Relaxed surfaces of TiCuSi (Pnma)

Miller indices refer to the conventional cell with roughly a = 6.2 Å, b = 3.7 Å, c = 7.1 Å. A slab's termination, or an adsorbate's site, needn't be the most stable one. Unless it was free, the lattice is the bulk crystal's, which may come from another functional.

A (210) slab (16 Cu, 16 Si and 16 Ti atoms), relaxed in r2SCAN:
48
Lattice="7.0816 0 0 0 9.6843 0 0 0 23.2024" pbc="T T F"
Si 6.219 2.272 7.336
Si 4.404 7.114 7.336
Ti 4.917 4.584 7.664
Ti 5.705 9.426 7.664
Cu 3.966 1.791 7.947
Cu 6.656 6.633 7.947
Cu 0.426 4.1 8.125
Cu 3.115 8.942 8.125
Si 2.679 3.638 8.53
Si 0.862 8.48 8.53
Ti 1.26 1.387 8.564
Ti 2.281 6.229 8.564
Si 4.363 0.33 9.767
Si 6.26 5.172 9.767
Ti 5.79 2.615 9.956
Ti 4.832 7.457 9.956
Cu 3.983 4.689 10.267
Cu 6.639 9.531 10.267
Cu 3.079 2.133 10.52
Cu 0.462 6.975 10.52
Ti 1.299 4.181 10.894
Ti 2.242 9.023 10.894
Si 0.84 1.615 11.087
Si 2.701 6.457 11.087
Si 4.381 3.227 12.116
Si 6.241 8.069 12.116
Ti 4.84 0.661 12.308
Ti 5.783 5.503 12.308
Cu 6.62 2.709 12.682
Cu 4.002 7.551 12.682
Cu 0.442 0.153 12.935
Cu 3.099 4.995 12.935
Ti 2.25 2.227 13.247
Ti 1.291 7.069 13.247
Si 0.822 4.512 13.435
Si 2.719 9.355 13.435
Ti 4.801 3.455 14.639
Ti 5.821 8.298 14.639
Si 6.22 1.204 14.673
Si 4.402 6.046 14.673
Cu 3.967 0.742 15.078
Cu 6.656 5.584 15.078
Cu 0.425 3.051 15.256
Cu 3.116 7.893 15.256
Ti 1.376 0.258 15.538
Ti 2.164 5.1 15.538
Si 2.678 2.57 15.866
Si 0.863 7.413 15.866

A (210) slab with H2O added as an adsorbate (16 Cu, 2 H, 1 O, 16 Si and 16 Ti atoms), relaxed in r2SCAN with the first 24 atoms held:
51
Lattice="7.0816 0 0 0 9.6843 0 0 0 23.2024" pbc="T T F"
Si 6.219 2.272 6.086
Si 4.404 7.114 6.086
Ti 4.917 4.584 6.414
Ti 5.705 9.426 6.414
Cu 3.966 1.791 6.697
Cu 6.656 6.633 6.697
Cu 0.426 4.1 6.875
Cu 3.115 8.942 6.875
Ti 1.26 1.387 7.314
Si 2.679 3.638 7.28
Ti 2.281 6.229 7.314
Si 0.862 8.48 7.28
Si 4.363 0.33 8.517
Si 6.26 5.172 8.517
Ti 5.79 2.615 8.706
Ti 4.832 7.457 8.706
Cu 3.983 4.689 9.017
Cu 6.639 9.531 9.017
Cu 3.079 2.133 9.27
Cu 0.462 6.975 9.27
Ti 1.299 4.181 9.644
Ti 2.242 9.023 9.644
Si 0.84 1.615 9.837
Si 2.701 6.457 9.837
Si 4.382 3.226 10.863
Si 6.247 8.074 10.866
Ti 4.843 0.66 11.064
Ti 5.78 5.507 11.057
Cu 6.62 2.708 11.428
Cu 3.999 7.559 11.433
Cu 0.455 0.151 11.707
Cu 3.101 4.995 11.68
Ti 2.248 2.229 11.996
Ti 1.291 7.064 11.997
Si 0.822 4.513 12.175
Si 2.719 9.362 12.202
Si 6.225 1.205 13.419
Ti 4.813 3.459 13.381
Si 4.396 6.051 13.42
Ti 5.81 8.295 13.377
Cu 3.96 0.744 13.844
Cu 6.645 5.567 13.829
Cu 0.424 3.069 14.003
Cu 3.105 7.897 14.017
Ti 2.161 5.099 14.276
Ti 1.35 0.237 14.402
Si 2.695 2.594 14.592
Si 0.848 7.385 14.612
O 0.731 0.614 16.446
H 0.545 1.559 16.545
H 7.002 0.135 16.656

A (210) slab with NH3 added as an adsorbate (16 Cu, 3 H, 1 N, 16 Si and 16 Ti atoms), relaxed in r2SCAN with the first 24 atoms held:
52
Lattice="7.0816 0 0 0 9.6843 0 0 0 23.2024" pbc="T T F"
Si 6.219 2.272 6.086
Si 4.404 7.114 6.086
Ti 4.917 4.584 6.414
Ti 5.705 9.426 6.414
Cu 3.966 1.791 6.697
Cu 6.656 6.633 6.697
Cu 0.426 4.1 6.875
Cu 3.115 8.942 6.875
Ti 1.26 1.387 7.314
Si 2.679 3.638 7.28
Ti 2.281 6.229 7.314
Si 0.862 8.48 7.28
Si 4.363 0.33 8.517
Si 6.26 5.172 8.517
Ti 5.79 2.615 8.706
Ti 4.832 7.457 8.706
Cu 3.983 4.689 9.017
Cu 6.639 9.531 9.017
Cu 3.079 2.133 9.27
Cu 0.462 6.975 9.27
Ti 1.299 4.181 9.644
Ti 2.242 9.023 9.644
Si 0.84 1.615 9.837
Si 2.701 6.457 9.837
Si 4.383 3.225 10.862
Si 6.247 8.074 10.866
Ti 4.84 0.658 11.067
Ti 5.779 5.507 11.056
Cu 6.62 2.704 11.43
Cu 3.999 7.56 11.432
Cu 0.451 0.154 11.708
Cu 3.101 4.994 11.677
Ti 2.25 2.229 11.995
Ti 1.291 7.062 11.995
Si 0.82 4.511 12.173
Si 2.715 9.36 12.203
Si 6.218 1.2 13.43
Ti 4.815 3.46 13.377
Si 4.395 6.049 13.418
Ti 5.809 8.292 13.379
Cu 3.953 0.739 13.85
Cu 6.643 5.565 13.825
Cu 0.424 3.062 13.997
Cu 3.105 7.895 14.02
Ti 2.16 5.095 14.269
Ti 1.341 0.235 14.402
Si 2.698 2.596 14.587
Si 0.85 7.377 14.607
N 0.814 0.557 16.539
H 6.994 0.132 16.727
H 0.763 1.544 16.764
H 1.497 0.122 17.15
